Relaxed structures from a DFT study of Cu on Zn's site at the intrinsic stacking fault on (111) in ZnTe (F-43m)

They can include metastable forms and reference structures, such as a clean host or a free molecule. Learned potentials proposed many of the starting structures, and made any amorphous part.

A guest at one site (CuTe96Zn95, charge -1), relaxed in r2SCAN:
192
Lattice="12.9704 -7.4884 0 0 14.9769 0 0 0 28.2747" pbc="T T T"
Te 10.816 -3.751 2.619
Te 6.485 -3.744 2.624
Te 0 0.001 2.558
Te 4.313 -0.003 2.619
Te 8.647 0 2.626
Te 2.154 3.738 2.619
Te 6.485 3.745 2.624
Te 10.811 3.755 2.619
Te 0 7.489 2.624
Te 4.323 7.489 2.626
Te 8.657 7.486 2.619
Te 2.159 11.244 2.619
Zn 8.655 -4.996 3.491
Zn 10.809 -1.26 3.493
Zn 2.115 -1.22 3.491
Zn 6.474 -1.242 3.493
Zn 0 2.443 3.49
Zn 4.316 2.492 3.491
Zn 8.657 2.503 3.493
Zn 2.161 6.229 3.493
Zn 6.496 6.247 3.493
Zn 10.855 6.268 3.49
Zn 0 9.994 3.49
Zn 4.314 9.992 3.493
Te 8.649 -4.993 6.152
Te 2.162 -1.248 6.155
Te 6.485 -1.248 6.153
Te 10.809 -1.248 6.152
Te 0 2.497 6.155
Te 4.321 2.496 6.152
Te 8.647 2.497 6.152
Te 2.161 6.241 6.152
Te 6.486 6.24 6.152
Te 10.808 6.24 6.155
Te 0 9.987 6.152
Te 4.324 9.986 6.153
Zn 10.813 -6.242 7.032
Zn 4.32 -2.493 7.032
Zn 8.647 -2.497 7.029
Zn 2.158 1.246 7.032
Zn 6.484 1.249 7.029
Zn 10.81 1.25 7.029
Zn 0 4.989 7.032
Zn 4.323 4.992 7.029
Zn 8.651 4.995 7.032
Zn 2.161 8.738 7.029
Zn 6.487 8.738 7.029
Zn 0 12.486 7.032
Te 10.808 -6.24 9.688
Te 4.325 -2.496 9.688
Te 8.647 -2.496 9.685
Te 2.162 1.249 9.688
Te 6.485 1.248 9.685
Te 10.808 1.249 9.685
Te 0 4.994 9.687
Te 4.323 4.993 9.685
Te 8.646 4.992 9.687
Te 2.162 8.737 9.685
Te 6.486 8.737 9.685
Te 0 12.481 9.688
Zn 6.486 -3.744 10.574
Zn 10.809 -3.744 10.574
Zn 0 0.001 10.574
Zn 4.323 0 10.574
Zn 8.647 0.001 10.572
Zn 2.161 3.745 10.574
Zn 6.484 3.744 10.574
Zn 10.809 3.745 10.574
Zn 0 7.49 10.574
Zn 4.324 7.489 10.572
Zn 8.647 7.489 10.574
Zn 2.162 11.233 10.574
Te 6.486 -3.744 13.234
Te 10.808 -3.744 13.234
Te 0 0 13.234
Te 4.324 0.001 13.234
Te 8.647 0 13.233
Te 2.162 3.745 13.234
Te 6.485 3.744 13.234
Te 10.808 3.744 13.234
Te 0 7.49 13.234
Te 4.323 7.489 13.233
Te 8.647 7.489 13.234
Te 2.162 11.233 13.234
Zn 10.808 -6.24 14.13
Zn 4.323 -2.496 14.129
Zn 8.647 -2.495 14.13
Zn 2.161 1.248 14.13
Zn 6.485 1.248 14.13
Zn 10.808 1.249 14.13
Zn 0 4.993 14.129
Zn 4.323 4.993 14.13
Zn 8.647 4.993 14.129
Zn 2.162 8.737 14.13
Zn 6.485 8.737 14.13
Zn 0 12.481 14.13
Te 10.809 -6.24 16.784
Te 4.323 -2.495 16.783
Te 8.647 -2.496 16.784
Te 2.161 1.248 16.784
Te 6.485 1.249 16.784
Te 10.809 1.249 16.784
Te 0 4.992 16.783
Te 4.323 4.993 16.784
Te 8.648 4.993 16.783
Te 2.162 8.737 16.784
Te 6.485 8.737 16.784
Te 0 12.482 16.784
Zn 6.484 -3.743 17.677
Zn 10.809 -3.744 17.679
Zn 0 0.001 17.681
Zn 4.323 0.001 17.679
Zn 8.647 0.001 17.678
Zn 2.162 3.744 17.679
Zn 6.486 3.746 17.677
Zn 10.809 3.745 17.679
Zn 0 7.488 17.677
Zn 4.324 7.489 17.678
Zn 8.648 7.489 17.679
Zn 2.161 11.234 17.679
Te 6.483 -3.743 20.317
Te 10.809 -3.746 20.319
Te 0 0 20.32
Te 4.321 0.001 20.319
Te 8.647 0 20.319
Te 2.161 3.742 20.319
Te 6.487 3.746 20.317
Te 10.81 3.747 20.319
Te 0 7.487 20.317
Te 4.323 7.489 20.319
Te 8.649 7.489 20.319
Te 2.16 11.235 20.319
Zn 8.645 -4.991 21.211
Zn 10.809 -1.25 21.21
Zn 2.16 -1.246 21.223
Zn 6.483 -1.246 21.21
Zn 0 2.495 21.222
Zn 4.326 2.498 21.211
Zn 8.649 2.498 21.21
Zn 2.162 6.238 21.21
Zn 6.488 6.242 21.21
Zn 10.81 6.242 21.223
Zn 0 9.983 21.211
Zn 4.321 9.987 21.21
Te 8.647 -4.992 23.847
Te 10.809 -1.253 23.849
Te 6.48 -1.245 23.849
Te 4.323 2.497 23.847
Te 8.651 2.499 23.849
Te 2.162 6.236 23.849
Te 6.49 6.243 23.849
Te 0 9.985 23.847
Te 4.319 9.988 23.849
Te 2.153 -1.242 23.857
Te 0 2.486 23.857
Te 10.818 6.246 23.857
Zn 4.311 -2.488 24.741
Zn 8.641 -2.498 24.735
Zn 10.814 1.244 24.735
Zn 6.486 1.255 24.735
Zn 0 4.978 24.741
Zn 4.33 4.991 24.735
Zn 8.66 5 24.741
Zn 2.157 8.733 24.735
Zn 6.484 8.743 24.735
Zn 10.802 -6.236 24.787
Zn 2.168 1.252 24.787
Zn 0 12.474 24.787
Te 10.867 -6.273 27.398
Te 4.31 -2.488 27.381
Te 8.645 -2.497 27.376
Te 2.104 1.215 27.398
Te 10.81 1.247 27.376
Te 6.485 1.251 27.376
Te 0 4.978 27.381
Te 4.325 4.992 27.376
Te 8.66 5 27.381
Te 2.16 8.736 27.376
Te 6.485 8.739 27.377
Te 0 12.548 27.398
Zn 10.8 -3.796 28.23
Zn 6.472 -3.736 28.243
Zn 4.283 0.034 28.23
Zn 8.647 0.001 28.246
Zn 2.17 3.694 28.23
Zn 6.498 3.752 28.244
Zn 10.857 3.764 28.23
Zn 0 7.474 28.244
Zn 4.324 7.489 28.246
Zn 8.687 7.522 28.23
Zn 2.113 11.252 28.23
Cu 0 0.001 28.255
